Relaxed surfaces of Ag2BeSnSe4 (I-42m)

Miller indices refer to the conventional cell with roughly a = 5.6 Å, c = 12.6 Å. A slab's termination, or an adsorbate's site, needn't be the most stable one. Unless it was free, the lattice is the bulk crystal's, which may come from another functional.

A (001) slab with C added as an adsorbate (4 Ag, 2 Be, 1 C, 8 Se and 2 Sn atoms), relaxed in RPBE with the first 11 atoms held:
17
Lattice="5.6861 0 0 0 5.6861 0 0 0 27.3371" pbc="T T F"
Ag 0 2.843 7.054
Se 4.167 1.031 7.745
Se 1.519 4.655 7.745
Be 0 0 9.182
Sn 2.843 2.843 9.187
Se 1.198 1.36 10.625
Se 4.488 4.326 10.625
Ag 2.843 0 12.223
Ag 0 2.843 12.614
Se 4.041 1.483 14.212
Se 1.645 4.203 14.212
C 2.906 2.9 14.971
Sn 0.432 0.368 16.391
Be 3.23 2.904 16.698
Se 5.048 3.764 17.652
Se 2.01 1.856 18.221
Ag 3.454 5.568 18.154

A (001) slab (4 Ag, 2 Be, 8 Se and 2 Sn atoms), relaxed in RPBE with the first 11 atoms held:
16
Lattice="5.6861 0 0 0 5.6861 0 0 0 27.3371" pbc="T T F"
Ag 0 2.843 7.054
Se 4.167 1.031 7.745
Se 1.519 4.655 7.745
Be 0 0 9.182
Sn 2.843 2.843 9.187
Se 1.198 1.36 10.625
Se 4.488 4.326 10.625
Ag 2.843 0 12.223
Ag 0 2.843 12.614
Se 4.041 1.483 14.212
Se 1.645 4.203 14.212
Sn 5.683 5.684 15.645
Be 2.844 2.849 15.659
Se 1.327 1.809 17.085
Se 4.374 3.873 17.093
Ag 2.865 0.014 17.757

A (001) slab (6 Ag, 3 Be, 12 Se and 3 Sn atoms), relaxed in r2SCAN+rVV10:
24
Lattice="5.5201 0 0 0 5.5201 0 0 0 33.3644" pbc="T T F"
Ag 0 2.76 8.311
Se 4.018 0.987 8.924
Se 1.502 4.533 8.924
Be 0 0 10.342
Sn 2.76 2.76 10.36
Se 1.188 1.294 11.775
Se 4.332 4.226 11.775
Ag 2.76 0 13.427
Ag 0 2.76 13.612
Se 3.974 1.486 15.27
Se 1.546 4.034 15.27
Sn 0 0 16.682
Be 2.76 2.76 16.682
Se 1.546 1.486 18.094
Se 3.974 4.034 18.094
Ag 0 2.76 19.752
Ag 2.76 0 19.937
Se 4.332 1.294 21.59
Se 1.188 4.226 21.59
Be 0 0 23.023
Sn 2.76 2.76 23.005
Se 1.502 0.987 24.44
Se 4.018 4.533 24.44
Ag 0 2.76 25.053

A (102) slab (10 Ag, 5 Be, 20 Se and 5 Sn atoms), relaxed in r2SCAN+rVV10:
40
Lattice="5.5201 0 0 0 16.7848 0 0 0 23.1427" pbc="T T F"
Se 1.71 4.023 6.906
Se 1.706 12.188 6.946
Se 1.238 8.706 7.454
Se 1.223 16.755 7.638
Ag 2.192 6.346 7.887
Ag 2.392 14.403 7.906
Be 2.392 10.533 8.011
Sn 2.422 2.083 8.306
Ag 0.279 4.461 9.075
Ag 0.324 12.596 9.066
Se 4.627 2.04 9.538
Se 3.991 10.685 9.546
Se 4.409 14.887 9.497
Sn 5.433 8.55 9.609
Be 0.115 16.724 9.566
Se 4.057 6.388 9.703
Ag 2.682 2.416 11.251
Se 1.298 0.196 11.472
Se 1.506 4.729 11.49
Be 2.816 6.577 11.571
Sn 2.922 14.969 11.571
Se 1.506 8.425 11.653
Se 1.298 12.958 11.67
Ag 2.682 10.738 11.891
Se 4.057 6.766 13.44
Sn 5.433 4.604 13.534
Se 3.991 2.469 13.597
Se 4.627 11.114 13.604
Be 0.115 13.215 13.576
Se 4.409 15.051 13.646
Ag 0.324 0.558 14.077
Ag 0.279 8.693 14.068
Sn 2.422 11.071 14.837
Be 2.392 2.621 15.132
Ag 2.392 15.536 15.237
Ag 2.192 6.808 15.256
Se 1.223 13.183 15.505
Se 1.238 4.448 15.689
Se 1.706 0.966 16.196
Se 1.71 9.131 16.236

A (102) slab (16 Ag, 8 Be, 32 Se and 8 Sn atoms), relaxed in r2SCAN+rVV10:
64
Lattice="5.5201 0 0 0 16.7848 0 0 0 29.3796" pbc="T T F"
Se 1.723 4.029 6.92
Se 1.72 12.232 6.959
Se 1.294 8.694 7.386
Se 1.184 16.769 7.664
Ag 2.239 6.345 7.889
Be 2.434 10.533 7.948
Ag 2.393 14.432 7.967
Sn 2.404 2.085 8.324
Ag 0.258 4.47 9.05
Ag 0.362 12.669 9.096
Se 4.083 10.696 9.404
Se 4.587 2.066 9.605
Sn 5.489 8.555 9.55
Se 4.369 14.909 9.599
Be 0.073 16.753 9.601
Se 4.077 6.411 9.724
Se 1.358 0.265 11.428
Ag 2.689 2.543 11.363
Se 1.465 4.812 11.485
Be 2.808 6.627 11.589
Se 1.578 8.522 11.569
Ag 2.704 10.906 11.623
Sn 2.841 14.94 11.657
Se 1.167 13.003 11.773
Se 4.008 6.843 13.468
Ag 5.433 0.606 13.594
Sn 0.001 4.78 13.606
Ag 5.515 8.995 13.598
Se 3.956 2.74 13.738
Se 4.269 11.306 13.704
Be 0.023 13.172 13.716
Se 4.297 15.044 13.757
Se 1.537 1.057 15.623
Se 1.196 13.36 15.642
Be 2.783 2.928 15.663
Se 1.509 4.795 15.675
Ag 2.755 7.105 15.782
Sn 2.761 11.32 15.773
Ag 2.673 15.494 15.786
Se 1.248 9.257 15.912
Se 3.927 3.097 17.606
Sn 0.081 1.16 17.723
Ag 5.464 5.194 17.757
Se 4.338 7.578 17.811
Be 0.048 9.473 17.791
Se 4.225 11.288 17.894
Ag 5.449 13.557 18.016
Se 4.118 15.836 17.951
Se 1.317 9.689 19.655
Se 1.609 1.191 19.781
Sn 2.729 7.545 19.83
Se 1.827 14.034 19.775
Be 2.833 16.132 19.778
Se 1.323 5.404 19.976
Ag 3.122 3.432 20.284
Ag 3.018 11.63 20.33
Sn 5.164 14.015 21.055
Ag 5.153 1.668 21.413
Be 5.194 5.567 21.432
Ag 4.999 9.755 21.49
Se 3.944 16.116 21.716
Se 4.054 7.407 21.994
Se 4.48 3.869 22.42
Se 4.483 12.072 22.46

A (111) slab (12 Ag, 6 Be, 24 Se and 6 Sn atoms), relaxed in r2SCAN+rVV10 with the first 19 atoms held:
48
Lattice="7.8066 0 0 -3.9033 13.2318 0 0 0 25.356" pbc="T T F"
Be 0 7.192 10.697
Sn 3.903 7.192 10.697
Se 3.903 1.981 10.93
Se 0 1.868 11.297
Ag 1.952 3.596 11.629
Ag 5.855 3.596 11.629
Se -2.144 11.883 12.145
Se 2.144 11.883 12.145
Be 0 0 12.562
Sn 3.903 0 12.562
Se 0 8.021 12.794
Se 3.903 7.908 13.162
Ag -1.952 9.636 13.494
Ag 1.952 9.636 13.494
Se 2.144 4.691 14.01
Se 5.663 4.691 14.01
Sn 0 6.04 14.426
Be 3.903 6.04 14.426
Se 0 0.83 14.659
Se 3.903 2.502 7.306
Se 0 3.17 7.566
Se -1.781 12.87 8.366
Se 1.781 12.87 8.366
Ag 2.33 3.999 8.496
Ag 5.476 3.999 8.496
Be 3.903 0.941 8.836
Sn 0 0.981 8.865
Se 0 8.773 9.202
Se 3.903 9.315 9.331
Ag -1.638 10.569 9.87
Ag 1.638 10.569 9.87
Se 1.779 5.84 10.197
Se 6.027 5.84 10.197
Se 3.903 0.775 15.052
Ag 1.828 2.483 15.527
Ag 5.978 2.483 15.527
Be 0 11.923 15.748
Se -1.84 10.86 15.951
Se 1.84 10.86 15.951
Ag -1.933 8.396 16.422
Ag 1.933 8.396 16.422
Se 3.903 6.767 16.486
Sn 3.903 12.471 16.778
Se 0 6.644 16.923
Be 0 4.483 17.625
Se 1.815 3.399 17.966
Se 5.991 3.399 17.966
Sn 3.903 4.986 18.526

A (111) slab (12 Ag, 6 Be, 24 Se and 6 Sn atoms), relaxed in r2SCAN+rVV10 with the first 19 atoms held:
48
Lattice="7.8066 0 0 -3.9033 13.2318 0 0 0 25.356" pbc="T T F"
Be 0 7.192 10.697
Sn 3.903 7.192 10.697
Se 3.903 1.981 10.93
Se 0 1.868 11.297
Ag 1.952 3.596 11.629
Ag 5.855 3.596 11.629
Se -2.144 11.883 12.145
Se 2.144 11.883 12.145
Be 0 0 12.562
Sn 3.903 0 12.562
Se 0 8.021 12.794
Se 3.903 7.908 13.162
Ag -1.952 9.636 13.494
Ag 1.952 9.636 13.494
Se 2.144 4.691 14.01
Se 5.663 4.691 14.01
Sn 0 6.04 14.426
Be 3.903 6.04 14.426
Se 0 0.83 14.659
Se 3.903 2.516 7.292
Se 0 3.201 7.58
Se -1.786 12.877 8.355
Se 1.786 12.877 8.355
Ag 2.343 4.004 8.496
Ag 5.464 4.004 8.496
Be 3.903 0.944 8.821
Sn 0 0.995 8.858
Se 0 8.786 9.21
Se 3.903 9.34 9.348
Ag -1.63 10.589 9.851
Ag 1.63 10.589 9.851
Se 1.78 5.844 10.194
Se 6.027 5.844 10.194
Se 3.903 0.766 15.046
Ag 1.843 2.489 15.506
Ag 5.964 2.489 15.506
Be 0 11.918 15.751
Se -1.841 10.861 15.953
Se 1.841 10.861 15.953
Ag -1.917 8.4 16.43
Ag 1.917 8.4 16.43
Se 3.903 6.776 16.483
Sn 3.903 12.472 16.771
Se 0 6.625 16.928
Be 0 4.479 17.618
Se 1.799 3.37 17.969
Se 6.008 3.37 17.969
Sn 3.903 4.939 18.443

A (110) slab (6 Ag, 3 Be, 12 Se and 3 Sn atoms), relaxed in r2SCAN+rVV10 with the first 8 atoms held:
24
Lattice="7.4294 0 0 -3.328 6.6424 0 0 0 24.3504" pbc="T T F"
Se 3.252 2.58 11.103
Ag 3.715 0 11.296
Ag -1.664 3.321 11.296
Se -2.127 5.901 11.488
Be 0 0 13.247
Se -0.277 2.239 13.247
Sn 2.051 3.321 13.247
Se 1.976 5.887 13.247
Se 2.897 2.799 7.328
Se -1.789 5.692 7.439
Ag 3.625 0.566 8.096
Ag 5.219 3.148 8.096
Se -0.072 2.504 9.301
Be 2.055 3.319 9.254
Se 1.831 5.585 9.301
Sn -3.224 6.578 9.294
Se -2.087 5.876 14.927
Ag -1.551 3.303 15.344
Ag 0.454 6.55 15.344
Se 3.246 2.583 15.4
Be 1.726 3.522 16.696
Sn -3.221 6.577 17.183
Se -0.074 2.563 17.393
Se 1.777 5.56 17.393

A (112) slab (8 Ag, 4 Be, 16 Se and 4 Sn atoms), relaxed in r2SCAN+rVV10 with the first 16 atoms held:
32
Lattice="7.4294 0 0 0 7.8066 0 0 0 25.4461" pbc="T T F"
Se 2.327 3.903 10.521
Se 2.125 0 10.848
Se 6.228 1.759 10.862
Se 6.228 6.047 10.862
Be 0 0 11.604
Ag 3.715 1.952 11.604
Sn 0 3.903 11.604
Ag 3.715 5.855 11.604
Se 0.277 0 13.842
Se 4.178 2.144 14.183
Se 0.075 3.903 14.169
Se 4.178 5.663 14.183
Sn 5.379 0 14.925
Ag 1.664 1.952 14.925
Be 5.379 3.903 14.925
Ag 1.664 5.855 14.925
Se 4.041 3.903 7.282
Se 0.909 2.128 7.433
Se 0.909 5.679 7.433
Se 4.543 0 7.545
Sn 2.082 0 8.245
Ag 5.714 2.276 8.229
Ag 5.714 5.531 8.229
Be 2.049 3.903 8.252
Se 5.644 3.903 17.084
Ag 7.271 1.984 17.412
Ag 7.271 5.823 17.412
Se 5.52 0 17.5
Se 2.312 1.852 17.642
Se 2.312 5.955 17.642
Be 3.337 0 17.685
Sn 3.633 3.903 18.815

A (111) slab (12 Ag, 6 Be, 24 Se and 6 Sn atoms), relaxed in r2SCAN+rVV10 with the first 20 atoms held:
48
Lattice="7.8066 0 0 -3.9033 13.2318 0 0 0 25.0728" pbc="T T F"
Ag 1.952 2.444 10.414
Ag 5.855 2.444 10.414
Se -1.759 10.732 10.93
Se 1.759 10.732 10.93
Be 0 12.08 11.346
Sn 3.903 12.08 11.346
Se 3.903 6.87 11.579
Se 0 6.757 11.946
Ag -1.952 8.485 12.278
Ag 1.952 8.485 12.278
Se 1.759 3.54 12.794
Se 6.047 3.54 12.794
Be 0 4.889 13.211
Sn 3.903 4.889 13.211
Se 0 12.91 13.444
Se 3.903 12.797 13.811
Ag 1.952 1.293 14.143
Ag 5.855 1.293 14.143
Se -2.144 9.58 14.659
Se 2.144 9.58 14.659
Se -2.141 11.883 6.919
Se 2.141 11.883 6.919
Se 3.903 7.522 7.916
Sn 0 12.538 8.026
Be 3.903 12.678 7.951
Se 0 8.204 8.192
Se 2.094 4.634 8.893
Se 5.713 4.634 8.893
Ag -2.345 9.092 9.015
Ag 2.345 9.092 9.015
Be 3.903 5.907 9.418
Sn 0 5.996 9.47
Se 0 0.769 9.662
Se 3.903 0.697 10.122
Be 3.903 10.916 15.148
Sn 0 10.96 15.118
Se 0 5.565 15.284
Ag -1.919 7.204 15.358
Ag 1.919 7.204 15.358
Se 3.903 5.487 15.726
Be 3.903 3.384 16.419
Se 2.024 2.418 16.648
Se 5.783 2.418 16.648
Ag -2.337 13.187 17.011
Ag 2.337 13.187 17.011
Se 3.903 11.282 17.272
Se 0 11.98 17.396
Sn 0 4.035 17.453

A (323) slab (16 Ag, 8 Be, 32 Se and 8 Sn atoms), relaxed in r2SCAN+rVV10 with the first 24 atoms held:
64
Lattice="10.7768 0 0 4.7744 12.4212 0 0 0 25.6124" pbc="T T F"
Ag 4.508 9.075 10.858
Se 6.982 0.156 11.06
Be 11.31 10.372 11.218
Se 2.879 1.855 11.517
Ag 7.335 11.668 11.577
Sn 9.363 0.543 11.937
Se 10.088 3.004 11.85
Se 5.846 4.394 11.882
Ag 5.388 1.84 12.297
Se 12.637 5.342 12.499
Be 1.414 3.136 12.657
Ag 8.216 4.433 13.016
Se 8.534 7.041 12.956
Se 4.966 8.19 13.289
Se 11.501 9.58 13.321
Sn 4.241 5.729 13.376
Ag 11.043 7.026 13.736
Se 7.515 10.528 13.938
Be 7.069 8.322 14.095
Se 14.189 12.226 14.395
Ag 13.871 9.619 14.455
Se 5.847 0.955 14.728
Se 1.605 2.345 14.76
Sn 9.896 10.915 14.815
Se 6.159 11.557 6.863
Se 8.702 0.303 7.376
Be 10.838 0.664 7.7
Se 4.633 1.231 7.885
Se 11.385 2.698 7.976
Ag 5.965 9.445 8.157
Se 7.019 4.165 8.324
Sn 14.168 10.501 8.399
Ag 8.088 11.486 8.469
Se 3.649 5.111 8.763
Ag 6.953 1.779 9.007
Sn 2.914 2.689 9.052
Se 10.089 6.19 9.092
Ag 9.161 3.759 9.54
Se 6.217 7.389 9.571
Be 5.626 5.117 9.726
Se 12.679 9.055 10.033
Ag 12.522 6.379 10.051
Se 9.242 10.17 10.332
Se 4.957 11.735 10.389
Sn 8.617 7.666 10.481
Ag 5.937 12.216 15.343
Se 8.55 3.238 15.404
Be 7.843 1.127 15.633
Se 4.292 5.009 15.858
Ag 6.963 5.098 15.93
Ag 3.869 2.143 16.088
Se 11.64 6.018 16.244
Se 7.12 7.643 16.158
Ag 9.605 7.426 16.398
Be 2.904 6.655 16.454
Sn 10.945 3.386 16.732
Se 3.461 8.666 16.998
Se 10.034 9.967 17.181
Ag 12.621 10.611 17.251
Se 7.458 0.653 17.818
Se 6.594 11.581 17.829
Be 8.735 11.635 17.776
Se 5.075 1.008 18.25
Sn 5.945 8.989 18.212

A (323) slab (16 Ag, 8 Be, 32 Se and 8 Sn atoms), relaxed in r2SCAN+rVV10 with the first 24 atoms held:
64
Lattice="10.7768 0 0 4.7744 12.4212 0 0 0 25.6124" pbc="T T F"
Ag 4.508 9.075 10.858
Se 6.982 0.156 11.06
Be 11.31 10.372 11.218
Se 2.879 1.855 11.517
Ag 7.335 11.668 11.577
Sn 9.363 0.543 11.937
Se 10.088 3.004 11.85
Se 5.846 4.394 11.882
Ag 5.388 1.84 12.297
Se 12.637 5.342 12.499
Be 1.414 3.136 12.657
Ag 8.216 4.433 13.016
Se 8.534 7.041 12.956
Se 4.966 8.19 13.289
Se 11.501 9.58 13.321
Sn 4.241 5.729 13.376
Ag 11.043 7.026 13.736
Se 7.515 10.528 13.938
Be 7.069 8.322 14.095
Se 14.189 12.226 14.395
Ag 13.871 9.619 14.455
Se 5.847 0.955 14.728
Se 1.605 2.345 14.76
Sn 9.896 10.915 14.815
Se 6.201 11.595 6.858
Se 8.72 0.301 7.385
Be 10.852 0.654 7.732
Se 4.642 1.247 7.895
Se 11.39 2.701 7.982
Ag 6.003 9.466 8.137
Se 7.023 4.163 8.332
Sn 14.17 10.45 8.339
Ag 8.105 11.498 8.485
Se 3.653 5.128 8.775
Ag 6.978 1.77 8.992
Sn 2.918 2.705 9.057
Se 10.091 6.194 9.092
Ag 9.19 3.752 9.512
Se 6.218 7.404 9.566
Be 5.635 5.13 9.728
Ag 12.52 6.397 10.054
Se 12.685 9.062 10.054
Se 9.242 10.17 10.344
Se 4.952 11.725 10.385
Sn 8.613 7.666 10.479
Ag 5.937 12.213 15.338
Se 8.56 3.243 15.402
Be 7.85 1.132 15.627
Se 4.279 5.012 15.858
Ag 6.936 5.076 15.923
Ag 3.861 2.116 16.088
Se 11.65 6.037 16.25
Se 7.127 7.632 16.157
Ag 9.611 7.442 16.393
Be 2.915 6.671 16.456
Sn 10.953 3.406 16.725
Se 3.473 8.68 17.006
Se 10.052 9.978 17.186
Ag 12.634 10.632 17.245
Se 7.47 0.672 17.818
Se 6.616 11.595 17.823
Be 8.756 11.646 17.778
Sn 5.964 9 18.195
Se 5.091 1.024 18.252

A (211) slab (10 Ag, 5 Be, 20 Se and 5 Sn atoms), relaxed in r2SCAN+rVV10 with the first 15 atoms held:
40
Lattice="7.4294 0 0 1.2773 10.7008 0 0 0 26.3583" pbc="T T F"
Se 3.253 2.372 11.11
Ag 4.992 8.565 11.44
Se 2.478 9.186 11.89
Sn 3.328 4.761 12.046
Se 1.001 5.769 12.441
Ag 1.664 0.957 12.652
Se 6.58 1.717 12.743
Be 1.277 7.853 13.257
Se 6.581 8.557 13.533
Ag 7.043 4.049 13.863
Se 4.529 4.669 14.312
Sn 5.379 0.245 14.469
Se 3.051 1.253 14.864
Ag 4.992 7.141 15.074
Se 2.478 7.902 15.166
Se 2.925 4.252 7.413
Sn 4.755 2.408 7.602
Se 2.39 10.655 7.668
Se 1.112 7.005 8.425
Ag 4.734 10.663 8.429
Ag 1.674 2.309 8.822
Be 2.917 5.869 8.797
Se 6.568 3.023 9.462
Sn 1.414 9.271 9.552
Ag 7.157 5.519 10.099
Se 6.511 10.303 10.112
Se 4.497 6.212 10.285
Be 5.454 1.748 10.871
Be 3.236 3.215 15.842
Se 1.074 4.062 16.081
Se 6.879 0.268 16.547
Ag 3.476 9.96 16.488
Ag 6.374 2.901 16.956
Sn 1.398 6.488 16.996
Ag 4.887 5.32 17.427
Se 6.526 7.562 17.523
Be 6.601 9.797 17.524
Se 4.021 2.764 17.914
Se 3.726 0.222 18.389
Se 3.004 6.305 18.857

A (215) slab (12 Ag, 6 Be, 24 Se and 6 Sn atoms), relaxed in r2SCAN+rVV10 with the first 18 atoms held:
48
Lattice="10.7768 0 0 -3.7081 10.1188 0 0 0 24.7033" pbc="T T F"
Sn 2.294 1.409 10.438
Se 3.517 7.107 10.733
Ag 1.147 8.233 10.879
Se 5.811 4.148 11.113
Be 3.708 4.938 11.321
Se 8.778 0.866 11.703
Se 7.503 7.631 11.735
Ag 6.269 1.643 11.762
Sn 5.122 8.467 12.204
Se -0.724 4.047 12.499
Ag 7.683 5.173 12.646
Se 1.569 1.088 12.879
Be -0.533 1.878 13.087
Se 3.262 4.571 13.501
Se 0.829 7.925 13.469
Ag -1.68 8.702 13.529
Sn 0.881 5.408 13.97
Se 5.812 0.988 14.266
Se 5.714 3.123 7.038
Se 7.379 0.035 7.353
Se 6.875 7.027 8.015
Ag 3.618 3.762 8.134
Be 5.896 1.248 8.176
Ag 4.658 8.21 8.632
Se 0.806 0.144 8.845
Se 9.238 3.685 8.804
Sn 6.894 4.608 8.79
Ag 9.021 1.05 9.016
Se -0.597 7.545 9.093
Be -2.673 8.127 9.546
Se 4.727 0.548 9.943
Se 2.097 3.977 10.04
Ag -0.456 5.457 10.347
Se 4.466 8.158 14.645
Ag 3.351 2.003 14.65
Ag 5.279 5.684 14.673
Be 2.378 8.97 14.857
Se 9.749 1.635 15.19
Ag 6.734 9.308 15.335
Se 7.492 4.79 15.394
Be -1.648 5.998 16.032
Sn 7.311 2.14 16.258
Ag 0.945 2.762 16.352
Se -2.101 8.13 16.394
Se 0.367 5.359 16.455
Sn -0.127 9.825 16.497
Se 2.048 8.788 17.028
Se 3.107 1.985 17.383

A (113) slab (16 Ag, 8 Be, 32 Se and 8 Sn atoms), relaxed in r2SCAN+rVV10 with the first 24 atoms held:
64
Lattice="7.8066 0 0 3.9033 17.2327 0 0 0 25.3821" pbc="T T F"
Se 7.807 11.507 10.691
Sn 3.903 9.276 11.023
Be 7.807 9.276 11.023
Se 6.047 15.53 11.496
Se 9.566 15.53 11.496
Ag 5.855 12.921 11.739
Ag 9.758 12.921 11.739
Se 7.807 1.826 11.841
Se 3.903 1.564 12.123
Sn 3.903 16.566 12.455
Be 7.807 16.566 12.455
Se 2.144 5.588 12.927
Se 5.663 5.588 12.927
Ag 1.952 2.978 13.171
Ag 5.855 2.978 13.171
Se 7.807 9.116 13.273
Se 3.903 8.854 13.555
Be 3.903 6.623 13.887
Sn 7.807 6.623 13.887
Se 5.663 12.878 14.359
Se 9.95 12.878 14.359
Ag 5.855 10.268 14.602
Ag 9.758 10.268 14.602
Se 7.807 16.406 14.705
Se 5.744 11.524 6.859
Se 9.87 11.524 6.859
Se 3.903 14.319 7.6
Se 7.807 14.873 7.958
Ag 6.005 9.459 8.148
Ag 9.608 9.459 8.148
Be 3.903 12.206 8.068
Sn 7.807 12.36 8.187
Se 1.786 1.146 8.482
Se 6.021 1.146 8.482
Se 7.807 4.114 8.806
Ag 5.501 15.778 8.833
Ag 10.112 15.778 8.833
Se 3.903 4.572 9.403
Be 7.807 2.045 9.534
Sn 3.903 2.045 9.584
Se 6.048 8.064 10.166
Se 9.565 8.064 10.166
Se 3.903 11.777 10.342
Ag 1.54 5.101 10.466
Ag 6.267 5.101 10.466
Se 3.903 16.1 14.978
Sn 7.807 13.915 15.348
Ag 1.845 0.594 15.415
Ag 5.962 0.594 15.415
Be 3.903 13.828 15.424
Se 1.864 3.04 15.927
Se 5.943 3.04 15.927
Se 3.903 6.465 16.05
Be 7.807 4.037 16.178
Se 7.807 6.228 16.435
Ag 1.968 8.012 16.688
Ag 5.839 8.012 16.688
Sn 3.903 4.133 17.35
Se 5.964 10.407 17.348
Se 9.649 10.407 17.348
Be 7.807 11.474 17.553
Se 3.903 14.003 17.555
Se 7.807 13.616 17.84
Sn 3.903 11.644 18.671

A (113) slab (16 Ag, 8 Be, 32 Se and 8 Sn atoms), relaxed in r2SCAN+rVV10 with the first 24 atoms held:
64
Lattice="7.8066 0 0 3.9033 17.2327 0 0 0 25.3821" pbc="T T F"
Se 7.807 11.507 10.691
Sn 3.903 9.276 11.023
Be 7.807 9.276 11.023
Se 6.047 15.53 11.496
Se 9.566 15.53 11.496
Ag 5.855 12.921 11.739
Ag 9.758 12.921 11.739
Se 7.807 1.826 11.841
Se 3.903 1.564 12.123
Sn 3.903 16.566 12.455
Be 7.807 16.566 12.455
Se 2.144 5.588 12.927
Se 5.663 5.588 12.927
Ag 1.952 2.978 13.171
Ag 5.855 2.978 13.171
Se 7.807 9.116 13.273
Se 3.903 8.854 13.555
Be 3.903 6.623 13.887
Sn 7.807 6.623 13.887
Se 5.663 12.878 14.359
Se 9.95 12.878 14.359
Ag 5.855 10.268 14.602
Ag 9.758 10.268 14.602
Se 7.807 16.406 14.705
Se 5.743 11.509 6.846
Se 9.87 11.509 6.846
Se 3.903 14.358 7.524
Be 3.903 12.236 8.029
Se 7.807 14.852 8.043
Ag 5.972 9.448 8.145
Ag 9.641 9.448 8.145
Sn 7.807 12.336 8.18
Se 1.786 1.104 8.479
Se 6.021 1.104 8.479
Se 7.807 4.096 8.805
Ag 5.475 15.696 8.907
Ag 10.138 15.696 8.907
Se 3.903 4.559 9.425
Be 7.807 2.014 9.518
Sn 3.903 2.019 9.569
Se 6.047 8.063 10.167
Se 9.566 8.063 10.167
Se 3.903 11.78 10.326
Ag 1.536 5.075 10.468
Ag 6.271 5.075 10.468
Se 3.903 16.103 14.973
Ag 1.845 0.607 15.402
Ag 5.962 0.607 15.402
Be 3.903 13.836 15.416
Sn 7.807 13.919 15.357
Se 1.863 3.049 15.93
Se 5.944 3.049 15.93
Se 3.903 6.469 16.049
Be 7.807 4.049 16.184
Se 7.807 6.241 16.436
Ag 1.977 8.021 16.689
Ag 5.829 8.021 16.689
Sn 3.903 4.136 17.349
Se 5.964 10.418 17.345
Se 9.649 10.418 17.345
Se 3.903 14.029 17.546
Be 7.807 11.484 17.558
Se 7.807 13.62 17.846
Sn 3.903 11.67 18.639

A (103) slab (8 Ag, 4 Be, 16 Se and 4 Sn atoms), relaxed in r2SCAN+rVV10 with the first 11 atoms held:
32
Lattice="5.5201 0 0 -2.76 10.4174 0 0 0 27.1634" pbc="T T F"
Ag 2.76 9.59 11.589
Se 4.276 1.439 12.06
Be 0 3.284 12.427
Se -1.244 5.13 12.794
Ag 0 7.396 13.264
Se -1.516 9.447 13.899
Sn 2.76 1.091 14.101
Se 1.244 3.152 14.304
Ag 2.76 5.202 14.939
Se 1.516 7.469 15.409
Be 2.76 9.314 15.776
Se 1.102 7.985 7.239
Se 4.321 1.731 7.261
Sn 2.307 9.943 8.118
Se -1.463 5.976 8.593
Ag -0.389 3.625 8.75
Be -0.057 7.638 9.086
Se -1.134 9.682 9.543
Ag 3.16 1.493 9.628
Se 1.371 3.369 10.592
Sn 2.775 5.525 10.734
Se 1.211 7.55 10.978
Se 4.433 0.834 16.022
Ag 0.429 3.026 16.901
Se 3.947 4.943 17.259
Sn -0.159 7.112 17.356
Se -1.32 9.412 17.553
Ag 2.899 1.627 17.802
Be 2.216 4.85 18.672
Ag 2.57 8.311 19.001
Se 1.491 2.981 19.275
Se 1.03 6.503 19.568

A (211) slab (10 Ag, 5 Be, 20 Se and 5 Sn atoms), relaxed in r2SCAN+rVV10 with the first 14 atoms held:
40
Lattice="7.4294 0 0 1.2773 10.7008 0 0 0 26.1196" pbc="T T F"
Ag 1.664 2.38 11.045
Se 6.58 3.001 11.495
Sn 1.277 9.277 11.651
Se 6.379 10.285 12.046
Ag 7.043 5.473 12.257
Se 4.529 6.233 12.348
Be 5.379 1.669 12.862
Se 3.253 2.372 13.138
Ag 4.992 8.565 13.468
Se 2.478 9.186 13.918
Sn 3.328 4.761 14.074
Se 1.001 5.769 14.469
Ag 1.664 0.957 14.68
Se 6.58 1.717 14.771
Se 6.548 4.46 7.315
Se 2.094 8.408 7.477
Se 5.659 0.482 8.085
Ag 1.359 3.963 8.206
Ag 7.663 6.621 8.25
Be 1.405 10.197 8.531
Se 4.046 7.501 8.635
Sn 5.628 2.896 9.116
Ag 5.289 9.619 9.61
Se 3.306 4.002 9.68
Se 2.766 10.681 10.122
Be 3.292 6.265 10.375
Se 1.145 6.871 10.731
Be 1.349 7.884 15.295
Se 6.632 8.616 15.591
Ag 7.311 3.925 16.103
Se 4.546 4.476 16.322
Sn 5.424 0.345 16.634
Ag 5.074 6.989 16.792
Se 2.978 1.107 16.999
Be 2.952 3.26 17.24
Se 2.519 7.748 17.166
Ag 2.281 10.247 17.758
Sn 7.873 6.341 18.083
Se 1.25 3.862 18.356
Se 6.426 0.628 18.839

A (113) slab (16 Ag, 8 Be, 32 Se and 8 Sn atoms), relaxed in r2SCAN+rVV10 with the first 24 atoms held:
64
Lattice="7.8066 0 0 3.9033 17.2327 0 0 0 26.098" pbc="T T F"
Sn 3.903 9.276 11.023
Be 7.807 9.276 11.023
Se 6.047 15.53 11.496
Se 9.566 15.53 11.496
Ag 5.855 12.921 11.739
Ag 9.758 12.921 11.739
Se 7.807 1.826 11.841
Se 3.903 1.564 12.123
Sn 3.903 16.566 12.455
Be 7.807 16.566 12.455
Se 2.144 5.588 12.927
Se 5.663 5.588 12.927
Ag 1.952 2.978 13.171
Ag 5.855 2.978 13.171
Se 7.807 9.116 13.273
Se 3.903 8.854 13.555
Be 3.903 6.623 13.887
Sn 7.807 6.623 13.887
Se 5.663 12.878 14.359
Se 9.95 12.878 14.359
Ag 5.855 10.268 14.602
Ag 9.758 10.268 14.602
Se 7.807 16.406 14.705
Se 3.903 16.145 14.987
Se 9.686 11.479 6.912
Se 5.498 12.166 7.01
Se 4.115 14.153 7.507
Se 8.072 14.967 8.045
Ag 9.534 9.404 8.183
Be 3.573 12.145 8.238
Sn 7.784 12.519 8.32
Se 6.066 1.212 8.426
Se 1.781 1.184 8.476
Ag 5.637 15.81 8.793
Se 7.772 4.193 8.85
Ag 10.389 15.895 8.965
Se 3.914 4.598 9.416
Be 7.811 2.107 9.536
Sn 3.929 2.057 9.57
Se 6.035 8.333 9.949
Se 9.558 8.058 10.216
Ag 6.232 5.503 10.332
Ag 1.561 5.169 10.441
Se 3.861 11.788 10.41
Se 7.798 11.524 10.726
Sn 7.796 13.917 15.301
Ag 1.866 0.627 15.414
Ag 5.94 0.639 15.403
Be 3.941 13.902 15.396
Se 1.869 3.061 15.941
Se 5.946 3.076 15.941
Se 3.87 6.467 16.051
Be 7.814 4.066 16.194
Se 7.846 6.255 16.444
Ag 5.836 7.953 16.673
Ag 2.002 8.084 16.69
Sn 3.902 4.151 17.363
Se 5.969 10.336 17.387
Se 9.693 10.476 17.387
Se 4.33 14.07 17.544
Be 7.796 11.399 17.589
Se 7.478 13.552 17.845
Ag 9.783 14.247 17.963
Sn 3.989 11.654 18.712
